Relaxed structures from a DFT study of interstitial O at the Σ11 (113)[1-10] symmetric tilt grain boundary in fluorite CoSi2

They can include metastable forms and reference structures, such as a clean host or a free molecule. Learned potentials proposed many of the starting structures, and made any amorphous part.

A slab (Co60OSi120, net moment 1.2 μB), relaxed in r2SCAN with the first 26 atoms held:
181
Lattice="9.3966 6.233 0 -5.638 6.233 0 0 0 36.9" pbc="T T F"
Si 1.898 6.158 16.86
Si 3.777 12.391 16.86
Si -1.894 6.297 16.988
Si 5.623 6.297 16.988
Co -0.006 2.196 17.152
Co 1.874 8.429 17.152
Si -3.769 4.502 17.34
Si 3.748 4.502 17.34
Si -0.004 4.662 17.339
Si 1.875 10.895 17.339
Co -3.834 6.801 18.39
Co 3.683 6.801 18.39
Co 0.057 6.857 18.439
Co 7.574 6.857 18.439
Si -1.757 2.994 18.504
Si 1.75 2.966 18.503
Si 0.123 9.226 18.504
Si 3.63 9.199 18.503
Si -3.775 4.689 19.567
Si 3.742 4.689 19.567
Si 0.009 4.753 19.599
Si 1.889 10.986 19.599
Si -1.894 6.41 19.857
Si 5.624 6.41 19.857
Si 0.006 0.122 19.954
Si 1.886 6.355 19.954
O 1.261 2.478 5.928
Si -0.104 3.317 6.506
Si 1.813 9.521 6.498
Co 0.01 5.593 6.82
Co 7.541 5.572 6.834
Si 0.091 7.913 7.24
Si 7.594 7.872 7.225
Si 1.78 1.657 7.293
Si 3.59 7.965 7.257
Si -1.824 6.149 7.946
Si 5.729 6.132 7.978
Si 1.886 6.238 7.985
Si 3.766 12.442 7.976
Co 5.577 8.356 8.243
Co -1.914 8.354 8.3
Co -0.009 2.218 8.571
Co 1.85 8.473 8.628
Si -3.793 4.381 8.694
Si 3.734 4.363 8.714
Si 0.06 4.47 8.775
Si 1.895 10.705 8.774
Si -1.981 2.709 9.566
Si 1.913 2.752 9.628
Si -0.094 8.959 9.614
Si 3.799 8.962 9.627
Co -1.917 4.987 9.869
Co 5.588 5.008 9.913
Co 3.79 11.233 9.944
Co 1.922 5.017 9.954
Si -1.898 7.261 10.348
Si 5.614 7.277 10.34
Si -0.002 0.989 10.451
Si 1.873 7.237 10.472
Si -0.024 5.568 11.114
Si 7.499 5.57 11.126
Si -3.747 5.567 11.162
Si 3.767 5.577 11.187
Co 1.893 1.59 11.614
Co -0.041 7.812 11.613
Co 3.78 7.83 11.625
Co 7.485 7.824 11.582
Si -1.891 3.875 11.941
Si 1.887 3.879 11.969
Si 5.619 3.871 11.962
Si 3.768 10.115 11.966
Si -0.015 2.163 12.791
Si -1.888 8.398 12.836
Si 1.865 8.394 12.8
Si 5.642 8.397 12.83
Co -0.011 4.469 13.109
Co 1.869 10.699 13.113
Co -3.753 4.455 13.167
Co 3.757 4.453 13.182
Si -3.769 6.714 13.619
Si -0.001 6.714 13.624
Si 3.751 6.714 13.626
Si 7.517 6.719 13.604
Si -1.876 5.023 14.347
Si 1.862 5.026 14.34
Si 5.642 5.026 14.348
Si 3.746 11.258 14.336
Co -0.008 1.048 14.872
Co -1.883 7.261 14.886
Co 1.873 7.28 14.878
Co 5.64 7.263 14.883
Si 3.761 3.313 15.138
Si -0.012 3.357 15.057
Si 1.87 9.591 15.061
Si 5.643 9.551 15.13
Si 1.942 1.594 16.056
Si 3.826 7.829 16.056
Si -0.083 7.85 16.075
Si 7.436 7.85 16.074
Co -1.856 3.929 16.4
Co 1.844 3.88 16.381
Co 5.661 3.929 16.4
Co 3.725 10.113 16.38
Co 1.869 4.016 20.517
Co -1.877 4.078 20.499
Co 5.641 4.079 20.499
Co 3.749 10.249 20.517
Si 1.879 1.738 20.76
Si -0.006 8 20.758
Si 3.758 7.971 20.76
Si 7.512 8 20.758
Si -0.013 3.453 21.746
Si 3.764 3.459 21.745
Si 1.867 9.687 21.746
Si 5.644 9.692 21.745
Co -0.003 1.18 21.95
Co -1.881 7.415 21.931
Co 1.876 7.413 21.95
Co 5.636 7.415 21.93
Si -1.887 5.171 22.52
Si 1.877 5.164 22.509
Si 5.63 5.171 22.521
Si 3.756 11.397 22.509
Si -3.757 6.849 23.203
Si 3.76 6.849 23.203
Si -0.006 6.861 23.221
Si 7.511 6.861 23.22
Co -3.765 4.593 23.724
Co -0.001 4.602 23.704
Co 3.753 4.593 23.724
Co 1.878 10.835 23.704
Si -0.01 2.302 24.013
Si -1.891 8.521 24.03
Si 1.87 8.535 24.013
Si 5.626 8.521 24.03
Si -1.874 4.028 24.89
Si 1.869 4.009 24.887
Si 5.643 4.028 24.89
Si 3.748 10.243 24.887
Co 1.844 1.705 25.224
Co 3.723 7.938 25.224
Co 0.012 7.976 25.238
Co 7.529 7.976 25.238
Si -3.77 5.705 25.711
Si 0.033 5.729 25.675
Si 3.747 5.705 25.711
Si 7.55 5.729 25.675
Si -1.886 7.408 26.418
Si 5.632 7.408 26.418
Si -0.024 1.167 26.505
Si 1.855 7.4 26.505
Co 1.842 5.126 26.946
Co -1.815 5.177 26.904
Co 5.702 5.177 26.904
Co 3.721 11.359 26.946
Si 1.808 2.824 27.175
Si -1.876 2.875 27.232
Si 0.004 9.109 27.232
Si 3.688 9.057 27.176
Si -3.681 4.613 28.012
Si 3.836 4.613 28.012
Si -0.068 4.551 28.167
Si 1.812 10.784 28.167
Co -1.944 8.599 28.337
Co 5.573 8.599 28.338
Co -0.043 2.299 28.575
Co 1.837 8.532 28.575
Si 0.011 0.061 28.933
Si -1.862 6.331 28.938
Si 1.89 6.294 28.933
Si 5.655 6.331 28.938
Co 1.913 3.968 29.23
Co 3.792 10.201 29.23
Si 3.79 7.928 29.65
Si -0.124 8.046 29.569
Si 7.394 8.047 29.569
Si 1.911 1.695 29.65
Co -3.761 5.688 29.964
Co 3.756 5.688 29.964
Si 3.923 3.505 30.415
Si 5.802 9.739 30.415

A slab (Co60OSi120, net moment 1.2 μB), relaxed in r2SCAN with the first 26 atoms held:
181
Lattice="9.3966 6.233 0 -5.638 6.233 0 0 0 36.9" pbc="T T F"
Si 1.898 6.158 16.86
Si 3.777 12.391 16.86
Si -1.894 6.297 16.988
Si 5.623 6.297 16.988
Co -0.006 2.196 17.152
Co 1.874 8.429 17.152
Si -3.769 4.502 17.34
Si 3.748 4.502 17.34
Si -0.004 4.662 17.339
Si 1.875 10.895 17.339
Co -3.834 6.801 18.39
Co 3.683 6.801 18.39
Co 0.057 6.857 18.439
Co 7.574 6.857 18.439
Si -1.757 2.994 18.504
Si 1.75 2.966 18.503
Si 0.123 9.226 18.504
Si 3.63 9.199 18.503
Si -3.775 4.689 19.567
Si 3.742 4.689 19.567
Si 0.009 4.753 19.599
Si 1.889 10.986 19.599
Si -1.894 6.41 19.857
Si 5.624 6.41 19.857
Si 0.006 0.122 19.954
Si 1.886 6.355 19.954
Si -0.094 3.344 6.481
Si 1.851 9.583 6.49
Co -0.107 5.646 6.804
Co 7.612 5.645 6.801
O 3.094 6.438 6.928
Si 0.084 7.967 7.199
Si 3.624 8.039 7.204
Si 7.613 7.951 7.208
Si 1.698 1.78 7.25
Si 0.038 0.046 7.983
Si -1.903 6.094 8.001
Si 5.857 6.212 7.99
Si 1.762 6.288 7.973
Co -1.947 8.328 8.248
Co 5.574 8.382 8.249
Co -0.044 2.284 8.624
Co 1.83 8.522 8.604
Si -3.761 4.395 8.701
Si 0.007 4.515 8.731
Si 1.933 10.755 8.732
Si 3.74 4.276 8.806
Si -2.003 2.718 9.608
Si 1.905 2.717 9.628
Si -0.12 8.923 9.593
Si 3.782 8.95 9.634
Co 5.593 5 9.847
Co 1.924 5.018 9.868
Co 3.805 11.246 9.921
Co -1.9 4.985 9.953
Si -1.899 7.257 10.349
Si 5.61 7.275 10.346
Si 1.898 7.252 10.433
Si -0.014 1.007 10.451
Si 0.009 5.572 11.12
Si 7.499 5.563 11.108
Si -3.75 5.566 11.182
Si 3.764 5.573 11.163
Co 1.896 1.593 11.618
Co -0.029 7.818 11.597
Co 3.78 7.821 11.629
Co 7.473 7.799 11.607
Si 1.889 3.89 11.945
Si 5.622 3.881 11.94
Si -1.898 3.855 11.976
Si 3.773 10.112 11.955
Si -0.015 2.156 12.797
Si -1.881 8.395 12.83
Si 1.868 8.389 12.797
Si 5.633 8.395 12.843
Co -0.001 4.464 13.108
Co 1.871 10.695 13.097
Co -3.762 4.452 13.181
Co 3.759 4.453 13.163
Si -3.769 6.714 13.624
Si 0.002 6.713 13.613
Si 3.753 6.712 13.626
Si 7.515 6.708 13.621
Si -1.874 5.024 14.346
Si 1.869 5.025 14.335
Si 5.641 5.022 14.34
Si 3.74 11.257 14.337
Co -0.011 1.047 14.877
Co -1.878 7.262 14.883
Co 1.873 7.279 14.876
Co 5.639 7.257 14.891
Si 3.762 3.317 15.129
Si -0.01 3.356 15.059
Si 5.64 9.546 15.139
Si 1.869 9.591 15.055
Si 1.946 1.596 16.055
Si 3.826 7.829 16.06
Si -0.081 7.851 16.074
Si 7.435 7.85 16.082
Co -1.855 3.93 16.398
Co 1.845 3.88 16.379
Co 5.661 3.93 16.396
Co 3.723 10.114 16.381
Co 1.869 4.016 20.517
Co -1.876 4.078 20.499
Co 5.641 4.079 20.498
Co 3.748 10.249 20.517
Si 1.879 1.738 20.76
Si -0.006 8 20.758
Si 3.758 7.971 20.76
Si 7.512 8 20.758
Si -0.013 3.453 21.746
Si 3.764 3.459 21.744
Si 1.867 9.686 21.745
Si 5.644 9.692 21.745
Co -0.003 1.18 21.95
Co -1.882 7.415 21.93
Co 1.876 7.413 21.95
Co 5.636 7.415 21.93
Si -1.887 5.171 22.521
Si 1.877 5.164 22.509
Si 5.63 5.171 22.52
Si 3.756 11.397 22.509
Si -3.757 6.849 23.204
Si 3.76 6.849 23.203
Si -0.007 6.862 23.221
Si 7.511 6.861 23.221
Co -3.765 4.593 23.724
Co -0.001 4.601 23.704
Co 3.752 4.593 23.724
Co 1.878 10.835 23.704
Si -0.01 2.302 24.013
Si -1.891 8.521 24.03
Si 1.87 8.535 24.013
Si 5.626 8.521 24.03
Si -1.874 4.028 24.89
Si 1.869 4.01 24.887
Si 5.643 4.028 24.89
Si 3.748 10.243 24.887
Co 1.844 1.705 25.224
Co 3.723 7.938 25.224
Co 0.012 7.976 25.238
Co 7.529 7.976 25.238
Si -3.77 5.706 25.711
Si 0.033 5.729 25.675
Si 3.747 5.705 25.711
Si 7.55 5.729 25.675
Si -1.886 7.408 26.418
Si 5.632 7.408 26.418
Si -0.024 1.167 26.505
Si 1.856 7.401 26.505
Co 1.842 5.126 26.946
Co -1.815 5.177 26.904
Co 5.702 5.177 26.904
Co 3.721 11.359 26.946
Si 1.809 2.825 27.175
Si -1.876 2.876 27.232
Si 0.004 9.109 27.232
Si 3.688 9.058 27.175
Si -3.681 4.613 28.012
Si 3.836 4.613 28.012
Si -0.068 4.551 28.167
Si 1.812 10.784 28.167
Co -1.944 8.599 28.338
Co 5.573 8.6 28.337
Co -0.042 2.3 28.575
Co 1.837 8.533 28.575
Si 0.01 0.061 28.933
Si -1.862 6.331 28.938
Si 1.889 6.294 28.933
Si 5.655 6.331 28.938
Co 1.913 3.968 29.23
Co 3.792 10.201 29.229
Si 3.79 7.928 29.65
Si -0.123 8.046 29.569
Si 7.394 8.046 29.569
Si 1.911 1.695 29.65
Co -3.762 5.688 29.964
Co 3.755 5.688 29.964
Si 3.923 3.506 30.415
Si 5.802 9.739 30.415

A slab (Co60OSi120, net moment 1.2 μB), relaxed in r2SCAN with the first 26 atoms held:
181
Lattice="9.3966 6.233 0 -5.638 6.233 0 0 0 36.9" pbc="T T F"
Si 1.898 6.158 16.86
Si 3.777 12.391 16.86
Si -1.894 6.297 16.988
Si 5.623 6.297 16.988
Co -0.006 2.196 17.152
Co 1.874 8.429 17.152
Si -3.769 4.502 17.34
Si 3.748 4.502 17.34
Si -0.004 4.662 17.339
Si 1.875 10.895 17.339
Co -3.834 6.801 18.39
Co 3.683 6.801 18.39
Co 0.057 6.857 18.439
Co 7.574 6.857 18.439
Si -1.757 2.994 18.504
Si 1.75 2.966 18.503
Si 0.123 9.226 18.504
Si 3.63 9.199 18.503
Si -3.775 4.689 19.567
Si 3.742 4.689 19.567
Si 0.009 4.753 19.599
Si 1.889 10.986 19.599
Si -1.894 6.41 19.857
Si 5.624 6.41 19.857
Si 0.006 0.122 19.954
Si 1.886 6.355 19.954
Si 1.88 9.699 6.384
Si -0.059 3.464 6.569
Co 7.729 5.692 6.904
Co -0.257 5.797 6.86
Si 0.239 8.032 7.033
Si 1.73 1.813 7.238
Si 3.797 8.465 7.17
O 3.145 5.321 7.334
Si 7.732 8.018 7.289
Si 1.79 6.147 7.934
Si -2.126 5.977 7.993
Si 5.941 6.222 8.02
Si 0.119 0.165 8.06
Co -1.777 8.201 8.143
Co 5.662 8.406 8.258
Co 1.986 8.378 8.437
Si 3.736 4.345 8.594
Si -0.07 4.663 8.735
Co 0.086 2.432 8.777
Si -3.77 4.389 8.767
Si 1.929 10.644 8.76
Si 2.164 2.69 9.537
Si 0.015 8.922 9.496
Si 3.807 8.96 9.645
Si -1.979 2.73 9.654
Co 5.566 4.985 9.815
Co 3.794 11.248 9.941
Co 1.823 4.902 9.962
Co -1.907 4.983 10.048
Si -1.834 7.253 10.33
Si 5.619 7.258 10.343
Si 1.903 7.21 10.368
Si -0.03 0.98 10.493
Si 3.734 5.536 11.115
Si 7.479 5.545 11.095
Si -3.767 5.58 11.209
Si -0.008 5.596 11.182
Co 1.91 1.624 11.572
Co 0.01 7.841 11.564
Co 3.772 7.797 11.601
Co 7.464 7.785 11.627
Si 5.624 3.887 11.905
Si -1.908 3.836 12.029
Si 1.901 3.875 12.017
Si 3.761 10.098 11.963
Si -0.006 2.152 12.805
Si -1.857 8.403 12.8
Si 1.88 8.39 12.785
Si 5.616 8.391 12.844
Co -0.004 4.455 13.136
Co 1.868 10.698 13.1
Co -3.781 4.453 13.189
Co 3.776 4.458 13.165
Si -3.765 6.724 13.605
Si 0.01 6.72 13.593
Si 3.753 6.71 13.614
Si 7.512 6.705 13.636
Si 1.877 5.028 14.342
Si 5.646 5.023 14.342
Si 3.734 11.258 14.346
Si -1.882 5.025 14.356
Co -0.003 1.045 14.873
Co -1.877 7.267 14.861
Co 1.876 7.281 14.871
Co 5.634 7.26 14.894
Si 3.769 3.317 15.127
Si -0.011 3.351 15.074
Si 5.637 9.545 15.144
Si 1.867 9.588 15.053
Si 1.949 1.594 16.054
Si -0.081 7.85 16.07
Si 3.823 7.827 16.062
Si 7.435 7.851 16.081
Co -1.858 3.93 16.402
Co 1.848 3.879 16.379
Co 5.662 3.928 16.398
Co 3.721 10.111 16.383
Co 1.869 4.016 20.517
Co -1.877 4.078 20.499
Co 5.641 4.079 20.499
Co 3.748 10.249 20.518
Si 1.879 1.738 20.76
Si -0.005 8 20.758
Si 3.758 7.971 20.759
Si 7.512 7.999 20.758
Si -0.013 3.454 21.746
Si 3.764 3.459 21.744
Si 1.867 9.687 21.745
Si 5.643 9.692 21.745
Co -0.003 1.181 21.949
Co -1.881 7.415 21.93
Co 1.876 7.413 21.949
Co 5.636 7.415 21.93
Si -1.887 5.171 22.52
Si 1.877 5.164 22.509
Si 5.63 5.171 22.52
Si 3.756 11.397 22.509
Si -3.757 6.849 23.203
Si 3.76 6.849 23.203
Si -0.006 6.862 23.221
Si 7.511 6.862 23.221
Co -3.765 4.594 23.724
Co -0.001 4.602 23.704
Co 3.753 4.593 23.724
Co 1.878 10.835 23.704
Si -0.01 2.302 24.013
Si -1.891 8.521 24.029
Si 1.87 8.535 24.013
Si 5.626 8.521 24.03
Si -1.874 4.028 24.89
Si 1.869 4.01 24.887
Si 5.643 4.028 24.89
Si 3.748 10.243 24.887
Co 1.844 1.705 25.224
Co 3.723 7.938 25.224
Co 0.012 7.976 25.238
Co 7.529 7.976 25.238
Si -3.77 5.706 25.711
Si 0.033 5.729 25.675
Si 3.747 5.705 25.711
Si 7.55 5.729 25.675
Si -1.886 7.408 26.418
Si 5.632 7.408 26.418
Si -0.024 1.167 26.505
Si 1.856 7.4 26.505
Co 1.842 5.126 26.946
Co -1.815 5.177 26.904
Co 5.702 5.177 26.904
Co 3.721 11.359 26.946
Si 1.809 2.825 27.175
Si -1.876 2.876 27.232
Si 0.004 9.109 27.232
Si 3.688 9.058 27.175
Si -3.681 4.613 28.012
Si 3.836 4.613 28.012
Si -0.068 4.551 28.167
Si 1.812 10.784 28.167
Co -1.944 8.6 28.337
Co 5.573 8.6 28.337
Co -0.043 2.299 28.575
Co 1.837 8.532 28.575
Si 0.01 0.061 28.933
Si -1.862 6.331 28.938
Si 1.89 6.294 28.933
Si 5.655 6.331 28.938
Co 1.913 3.968 29.229
Co 3.792 10.201 29.229
Si 1.911 1.695 29.65
Si -0.124 8.047 29.569
Si 7.393 8.047 29.569
Si 3.79 7.928 29.65
Co -3.762 5.688 29.964
Co 3.756 5.688 29.964
Si 3.923 3.506 30.415
Si 5.802 9.739 30.415

A slab (Co60OSi120, net moment 3.7 μB), relaxed in r2SCAN with the first 26 atoms held:
181
Lattice="9.3966 6.233 0 -5.638 6.233 0 0 0 36.9" pbc="T T F"
Si 1.898 6.158 16.86
Si 3.777 12.391 16.86
Si -1.894 6.297 16.988
Si 5.623 6.297 16.988
Co -0.006 2.196 17.152
Co 1.874 8.429 17.152
Si -3.769 4.502 17.34
Si 3.748 4.502 17.34
Si -0.004 4.662 17.339
Si 1.875 10.895 17.339
Co -3.834 6.801 18.39
Co 3.683 6.801 18.39
Co 0.057 6.857 18.439
Co 7.574 6.857 18.439
Si -1.757 2.994 18.504
Si 1.75 2.966 18.503
Si 0.123 9.226 18.504
Si 3.63 9.199 18.503
Si -3.775 4.689 19.567
Si 3.742 4.689 19.567
Si 0.009 4.753 19.599
Si 1.889 10.986 19.599
Si -1.894 6.41 19.857
Si 5.624 6.41 19.857
Si 0.006 0.122 19.954
Si 1.886 6.355 19.954
Si -0.046 3.308 6.502
Si 1.834 9.541 6.502
Co 0.043 5.592 6.836
Co 7.56 5.592 6.836
Si 0.108 7.9 7.226
Si 7.625 7.9 7.226
Si 1.734 1.738 7.258
Si 3.613 7.971 7.258
Si -1.783 6.137 7.972
Si 5.734 6.137 7.972
Si -5.604 6.227 7.971
Si 1.913 6.227 7.971
Co -1.922 8.365 8.243
Co 5.595 8.365 8.243
Co -0.018 2.236 8.614
Co 1.861 8.469 8.614
Si -3.781 4.382 8.699
Si 3.736 4.382 8.698
Si 0.026 4.477 8.771
Si 1.905 10.71 8.771
Si -1.976 2.722 9.588
Si 1.93 2.734 9.623
Si -0.096 8.955 9.588
Si 3.81 8.967 9.623
Co -1.923 5.003 9.905
Co 1.917 5.003 9.946
Co 5.594 5.003 9.905
Co 3.797 11.236 9.946
Si -1.897 7.275 10.334
Si 5.621 7.275 10.334
Si -0.006 0.995 10.457
Si 1.873 7.228 10.457
Si -0.017 5.571 11.12
Si 7.501 5.571 11.12
Si -3.75 5.572 11.176
Si 3.767 5.572 11.176
Co 1.9 1.593 11.616
Co -0.039 7.818 11.598
Co 3.779 7.826 11.616
Co 7.478 7.818 11.599
Si -1.896 3.873 11.955
Si 1.89 3.88 11.966
Si 5.621 3.873 11.955
Si 3.769 10.113 11.967
Si -0.014 2.16 12.794
Si -1.883 8.397 12.834
Si 1.866 8.393 12.794
Si 5.634 8.397 12.834
Co -0.008 4.466 13.11
Co 1.871 10.7 13.11
Co -3.758 4.452 13.177
Co 3.759 4.452 13.177
Si -3.767 6.714 13.621
Si 0 6.715 13.613
Si 3.751 6.714 13.621
Si 7.517 6.715 13.613
Si -1.875 5.024 14.346
Si 1.865 5.026 14.338
Si 5.642 5.024 14.346
Si 3.744 11.259 14.338
Co -0.007 1.048 14.874
Co -1.88 7.261 14.885
Co 1.873 7.281 14.874
Co 5.637 7.261 14.885
Si 3.762 3.315 15.135
Si -0.011 3.357 15.059
Si 5.642 9.548 15.136
Si 1.868 9.59 15.059
Si 1.946 1.595 16.057
Si 3.825 7.828 16.057
Si -0.081 7.85 16.075
Si 7.436 7.85 16.075
Co -1.856 3.929 16.399
Co 1.845 3.879 16.38
Co 5.661 3.929 16.399
Co 3.724 10.113 16.38
Co 1.867 4.015 20.519
Co -1.873 4.08 20.501
Co 5.64 4.076 20.495
Co 3.748 10.247 20.515
Si 1.879 1.737 20.761
Si -0.008 7.998 20.756
Si 3.755 7.97 20.762
Si 7.513 8 20.759
Si 3.763 3.454 21.74
Si 1.867 9.68 21.739
Si 5.645 9.692 21.737
Si -0.012 3.458 21.758
Co -1.882 7.413 21.932
Co 5.636 7.416 21.929
Co -0.003 1.183 21.955
Co 1.869 7.41 21.95
Si -1.873 5.17 22.526
Si 1.874 5.164 22.511
Si 5.628 5.173 22.511
Si 3.758 11.398 22.503
Si 3.757 6.848 23.202
Si -3.757 6.856 23.22
Si -0.01 6.855 23.224
Si 7.513 6.861 23.221
Co -3.757 4.597 23.708
Co 0.012 4.601 23.729
Co 3.747 4.594 23.71
Co 1.878 10.828 23.691
Si -0.009 2.299 24.026
Si -1.898 8.521 24.033
Si 1.858 8.526 24.017
Si 5.629 8.528 24.019
Si 5.633 3.986 24.841
Si -1.879 4.018 24.883
Si 1.889 4.033 24.926
Si 3.759 10.244 24.867
Co 1.849 1.725 25.248
Co -0.011 7.951 25.245
Co 3.723 7.952 25.214
Co 7.519 7.977 25.245
Si 7.581 5.725 25.647
Si -3.755 5.71 25.698
Si 0.064 5.708 25.719
Si 3.758 5.711 25.706
Si 5.611 7.408 26.395
Si -0.024 1.171 26.505
Si -1.892 7.403 26.465
Si 1.859 7.418 26.493
Co 5.702 5.149 26.8
Co -1.825 5.144 26.893
Co 3.758 11.354 26.912
Co 1.933 5.18 27.007
Si 1.839 2.82 27.196
Si 3.712 9.043 27.178
Si -0.024 9.107 27.224
Si -1.91 2.852 27.254
Si -3.689 4.56 28.018
Si 1.853 10.781 28.06
Si -0.079 4.58 28.152
Si 3.929 4.556 28.172
Co 5.519 8.493 28.436
Co -1.938 8.575 28.45
Co 1.835 8.553 28.54
Co -0.031 2.312 28.569
Si 5.93 6.344 28.735
Si 0.019 0.062 28.911
Si -1.908 6.299 28.91
Si 1.705 6.318 29.021
Co 1.885 3.983 29.185
Co 3.767 10.209 29.207
O 4.845 5.298 29.503
Si -0.107 8.09 29.555
Si 7.443 8.09 29.612
Si 1.868 1.671 29.762
Si 3.665 7.997 29.827
Co -3.775 5.642 29.975
Si 5.729 9.7 30.441
Co 3.237 5.727 30.57
Si 3.429 3.209 30.736

A slab (Co60OSi120, net moment 1.5 μB), relaxed in r2SCAN with the first 26 atoms held:
181
Lattice="9.3966 6.233 0 -5.638 6.233 0 0 0 36.9" pbc="T T F"
Si 1.898 6.158 16.86
Si 3.777 12.391 16.86
Si -1.894 6.297 16.988
Si 5.623 6.297 16.988
Co -0.006 2.196 17.152
Co 1.874 8.429 17.152
Si -3.769 4.502 17.34
Si 3.748 4.502 17.34
Si -0.004 4.662 17.339
Si 1.875 10.895 17.339
Co -3.834 6.801 18.39
Co 3.683 6.801 18.39
Co 0.057 6.857 18.439
Co 7.574 6.857 18.439
Si -1.757 2.994 18.504
Si 1.75 2.966 18.503
Si 0.123 9.226 18.504
Si 3.63 9.199 18.503
Si -3.775 4.689 19.567
Si 3.742 4.689 19.567
Si 0.009 4.753 19.599
Si 1.889 10.986 19.599
Si -1.894 6.41 19.857
Si 5.624 6.41 19.857
Si 0.006 0.122 19.954
Si 1.886 6.355 19.954
Si -0.046 3.308 6.503
Si 1.834 9.541 6.502
Co 0.043 5.592 6.836
Co 7.56 5.593 6.836
Si 0.107 7.9 7.226
Si 7.625 7.9 7.226
Si 1.733 1.738 7.259
Si 3.613 7.971 7.258
Si -1.783 6.137 7.972
Si 5.734 6.137 7.973
Si -5.604 6.228 7.971
Si 1.913 6.228 7.971
Co -1.922 8.365 8.243
Co 5.595 8.365 8.243
Co -0.019 2.237 8.615
Co 1.861 8.47 8.614
Si -3.781 4.382 8.699
Si 3.736 4.382 8.699
Si 0.026 4.478 8.771
Si 1.905 10.711 8.771
Si -1.976 2.723 9.588
Si 1.93 2.734 9.624
Si -0.096 8.956 9.588
Si 3.809 8.967 9.623
Co -1.923 5.003 9.905
Co 1.917 5.004 9.946
Co 5.594 5.003 9.905
Co 3.797 11.237 9.946
Si -1.897 7.275 10.334
Si 5.62 7.276 10.334
Si -0.006 0.995 10.457
Si 1.873 7.229 10.457
Si -0.017 5.571 11.121
Si 7.501 5.571 11.12
Si -3.75 5.572 11.176
Si 3.768 5.572 11.176
Co 1.9 1.593 11.616
Co -0.039 7.819 11.599
Co 3.779 7.826 11.616
Co 7.478 7.818 11.598
Si -1.896 3.873 11.955
Si 1.89 3.88 11.966
Si 5.621 3.873 11.955
Si 3.769 10.113 11.966
Si -0.014 2.16 12.794
Si -1.883 8.397 12.834
Si 1.866 8.393 12.794
Si 5.634 8.397 12.834
Co -0.008 4.466 13.11
Co 1.871 10.699 13.11
Co -3.758 4.452 13.177
Co 3.759 4.452 13.177
Si -3.767 6.714 13.621
Si 0 6.715 13.613
Si 3.751 6.714 13.621
Si 7.517 6.715 13.613
Si -1.876 5.024 14.346
Si 1.865 5.026 14.338
Si 5.642 5.024 14.346
Si 3.744 11.259 14.338
Co -0.007 1.048 14.874
Co -1.88 7.261 14.885
Co 1.872 7.281 14.874
Co 5.638 7.261 14.885
Si 3.762 3.315 15.136
Si -0.011 3.357 15.059
Si 5.642 9.548 15.136
Si 1.869 9.59 15.059
Si 1.945 1.595 16.057
Si 3.825 7.828 16.056
Si -0.081 7.85 16.075
Si 7.436 7.85 16.076
Co -1.856 3.929 16.399
Co 1.844 3.88 16.38
Co 5.661 3.929 16.399
Co 3.724 10.113 16.381
Co 1.869 4.016 20.518
Co -1.876 4.079 20.499
Co 5.641 4.078 20.497
Co 3.749 10.249 20.519
Si 1.878 1.738 20.762
Si -0.007 7.999 20.756
Si 3.757 7.97 20.758
Si 7.513 8.001 20.761
Si -0.013 3.454 21.749
Si 3.765 3.456 21.741
Si 1.866 9.685 21.744
Si 5.645 9.694 21.749
Co -1.881 7.411 21.93
Co 1.874 7.412 21.948
Co 5.635 7.416 21.93
Co -0.002 1.18 21.953
Si -1.888 5.169 22.524
Si 1.872 5.162 22.512
Si 5.629 5.171 22.516
Si 3.757 11.396 22.512
Si -3.755 6.849 23.206
Si 3.757 6.845 23.2
Si -0.007 6.859 23.221
Si 7.51 6.866 23.224
Co -3.761 4.594 23.733
Co -0.008 4.599 23.711
Co 3.754 4.588 23.719
Co 1.875 10.836 23.699
Si -0.011 2.301 24.017
Si -1.894 8.518 24.027
Si 1.865 8.535 24.011
Si 5.628 8.523 24.029
Si -1.874 4.046 24.92
Si 1.87 4.006 24.879
Si 5.643 4.027 24.893
Si 3.746 10.239 24.882
Co 1.849 1.7 25.23
Co 3.723 7.936 25.218
Co 0.004 7.974 25.235
Co 7.527 7.986 25.248
Si -3.76 5.703 25.725
Si 0.016 5.727 25.682
Si 3.752 5.706 25.699
Si 7.542 5.731 25.666
Si -1.875 7.425 26.448
Si 5.622 7.42 26.424
Si -0.024 1.16 26.501
Si 1.849 7.407 26.494
Co 1.855 5.127 26.927
Co 5.699 5.186 26.91
Co 3.713 11.352 26.927
Co -1.814 5.196 26.992
Si 1.798 2.819 27.172
Si -1.888 2.873 27.241
Si -0.016 9.1 27.223
Si 3.669 9.055 27.17
Si -3.703 4.636 28.047
Si 3.844 4.651 28.034
Si -0.033 4.471 28.06
Si 1.8 10.776 28.151
Co -1.958 8.649 28.348
Co 5.563 8.627 28.338
Co -0.039 2.273 28.587
Co 1.815 8.523 28.586
Si 1.991 6.318 28.876
Si 9.328 6.282 28.897
Si 5.661 6.358 28.935
Si -1.982 6.379 28.96
Co 1.891 4.01 29.228
Co 3.761 10.205 29.216
Si -0.117 8.144 29.627
Si 7.374 8.08 29.574
Si 1.929 1.746 29.71
Si 3.795 7.957 29.683
Co -3.892 5.729 30
Co 3.78 5.717 29.996
O -0.632 6.571 29.983
Si 5.741 9.769 30.44
Si 3.87 3.52 30.455
